Relaxed crystal structures

Li2VSiO5 (P4/nmm), relaxed in r2SCAN+U:
{"group": "P4/nmm", "origin": 2, "cell": {"a": 6.339, "c": 4.455}, "sites": [["Li", "4d", 0, 0, 0], ["V", "2c", 0.25, 0.25, 0.4164], ["Si", "2b", 0.75, 0.25, 0.5], ["O", "2c", 0.25, 0.25, 0.784], ["O", "8i", 0.25, 0.5438, 0.2814]]}

Li2V2Si2O9 (Pbcn), relaxed in r2SCAN+U:
{"group": "Pbcn", "cell": {"a": 8.267, "b": 5.213, "c": 13.987}, "sites": [["Li", "8d", 0.033, 0.0787, 0.1598], ["V", "8d", 0.1586, 0.4125, 0.8268], ["Si", "8d", 0.1551, 0.2622, 0.5264], ["O", "4c", 0, 0.4534, 0.25], ["O", "8d", 0.0189, 0.2807, 0.9238], ["O", "8d", 0.1517, 0.2558, 0.4105], ["O", "8d", 0.1731, 0.0836, 0.7713], ["O", "8d", 0.2738, 0.5116, 0.0663]]}

CaVSiO5 (C2/c), relaxed in r2SCAN+U:
{"group": "C2/c", "cell": {"a": 6.534, "b": 8.67, "c": 6.91, "beta": 113.41}, "sites": [["Ca", "4e", 0, 0.3318, 0.25], ["V", "4a", 0, 0, 0], ["Si", "4e", 0, 0.6822, 0.25], ["O", "4e", 0, 0.0637, 0.25], ["O", "8f", 0.1037, 0.2111, 0.6155], ["O", "8f", 0.1854, 0.4346, 0.911]]}

Nd4V5Si4O22 (P-1), relaxed in r2SCAN+U:
{"group": "P-1", "cell": {"a": 5.614, "b": 7.236, "c": 11.041, "alpha": 80.16, "beta": 89.72, "gamma": 67.55}, "sites": [["Nd", "2i", 0.1332, 0.7125, 0.2568], ["Nd", "2i", 0.4152, 0.145, 0.251], ["V", "1a", 0, 0, 0], ["V", "1b", 0, 0, 0.5], ["V", "1c", 0, 0.5, 0], ["V", "1d", 0.5, 0, 0], ["V", "1e", 0.5, 0.5, 0], ["Si", "2i", 0.2011, 0.5921, 0.7293], ["Si", "2i", 0.3669, 0.2754, 0.5428], ["O", "2i", 0.0137, 0.4511, 0.1835], ["O", "2i", 0.0624, 0.8229, 0.6604], ["O", "2i", 0.1503, 0.7001, 0.0143], ["O", "2i", 0.2165, 0.1209, 0.5835], ["O", "2i", 0.2383, 0.0448, 0.868], ["O", "2i", 0.2466, 0.4367, 0.6348], ["O", "2i", 0.2723, 0.9557, 0.1297], ["O", "2i", 0.3233, 0.3747, 0.4009], ["O", "2i", 0.3298, 0.8441, 0.408], ["O", "2i", 0.3607, 0.2863, 0.0221], ["O", "2i", 0.4649, 0.548, 0.8079]]}

V4Si4O13 (P-1), relaxed in r2SCAN+U:
{"group": "P-1", "cell": {"a": 6.806, "b": 7.714, "c": 9.961, "alpha": 68.47, "beta": 80.3, "gamma": 77.4}, "sites": [["V", "2i", 0.0786, 0.1951, 0.4881], ["V", "2i", 0.0703, 0.5506, 0.1263], ["V", "2i", 0.4185, 0.8034, 0.5104], ["V", "2i", 0.4189, 0.4588, 0.8799], ["Si", "2i", 0.1181, 0.8534, 0.7899], ["Si", "2i", 0.2318, 0.8403, 0.2216], ["Si", "2i", 0.232, 0.4187, 0.6682], ["Si", "2i", 0.432, 0.149, 0.2074], ["O", "2i", 0.0009, 0.5342, 0.6516], ["O", "2i", 0.0209, 0.9744, 0.1687], ["O", "2i", 0.0746, 0.643, 0.8942], ["O", "2i", 0.1263, 0.8946, 0.6161], ["O", "2i", 0.2058, 0.317, 0.8476], ["O", "2i", 0.2168, 0.7633, 0.3969], ["O", "2i", 0.2815, 0.6857, 0.1425], ["O", "2i", 0.3051, 0.2718, 0.5796], ["O", "2i", 0.3334, 0.8498, 0.8313], ["O", "2i", 0.3383, 0.364, 0.1108], ["O", "2i", 0.3794, 0.101, 0.383], ["O", "2i", 0.3947, -0.0171, 0.1597], ["O", "2i", 0.3995, 0.553, 0.6537]]}

MgVSi2O6 (C2/c), relaxed in r2SCAN+U:
{"group": "C2/c", "cell": {"a": 10.124, "b": 8.864, "c": 5.326, "beta": 111.87}, "sites": [["Mg", "4e", 0, 0.263, 0.25], ["V", "4e", 0, 0.9098, 0.25], ["Si", "8f", 0.2056, 0.4102, 0.697], ["O", "8f", 0.1184, 0.2569, 0.6509], ["O", "8f", 0.1226, 0.0982, 0.1743], ["O", "8f", 0.1524, 0.5297, 0.8779]]}

LiVSi2O6 (C2/c), relaxed in r2SCAN+U:
{"group": "C2/c", "cell": {"a": 9.647, "b": 8.597, "c": 5.32, "beta": 109.63}, "sites": [["Li", "4e", 0, 0.2402, 0.25], ["V", "4e", 0, 0.5933, 0.25], ["Si", "8f", 0.2025, 0.0909, 0.7289], ["O", "8f", 0.1176, 0.4122, 0.1581], ["O", "8f", 0.1288, 0.2597, 0.6675], ["O", "8f", 0.1444, 0.0007, 0.4425]]}

CaVSi2O6 (C2/c), relaxed in r2SCAN+U:
{"group": "C2/c", "cell": {"a": 9.926, "b": 9.01, "c": 5.236, "beta": 104.89}, "sites": [["Ca", "4e", 0, 0.2006, 0.25], ["V", "4e", 0, 0.5881, 0.25], ["Si", "8f", 0.2109, 0.0933, 0.7665], ["O", "8f", 0.1218, 0.4082, 0.1519], ["O", "8f", 0.1364, 0.2472, 0.6746], ["O", "8f", 0.1496, 0.02, 0.0067]]}

CaVSiO5 (P21/c), relaxed in r2SCAN+U:
{"group": "P2_1/c", "cell": {"a": 6.533, "b": 8.669, "c": 6.976, "beta": 113.8}, "sites": [["Ca", "4e", 0.7519, 0.0838, 0.2596], ["V", "4e", 0.7481, 0.7562, 0.0185], ["Si", "4e", 0.7506, 0.4334, 0.2527], ["O", "4e", 0.7539, 0.8161, 0.2517], ["O", "4e", 0.8519, 0.9603, 0.6171], ["O", "4e", 0.6433, 0.9604, 0.8829], ["O", "4e", 0.9375, 0.1825, 0.9143], ["O", "4e", 0.5654, 0.1853, 0.5934]]}

CaVSiO5 (P21/c), relaxed in r2SCANh:
{"group": "P2_1/c", "cell": {"a": 6.516, "b": 8.646, "c": 6.972, "beta": 113.92}, "sites": [["Ca", "4e", 0.7516, 0.084, 0.2607], ["V", "4e", 0.7481, 0.7568, 0.0207], ["Si", "4e", 0.7508, 0.4337, 0.2529], ["O", "4e", 0.7536, 0.816, 0.2513], ["O", "4e", 0.8513, 0.9598, 0.6171], ["O", "4e", 0.6441, 0.9601, 0.8833], ["O", "4e", 0.9385, 0.1823, 0.9139], ["O", "4e", 0.5651, 0.1849, 0.5939]]}
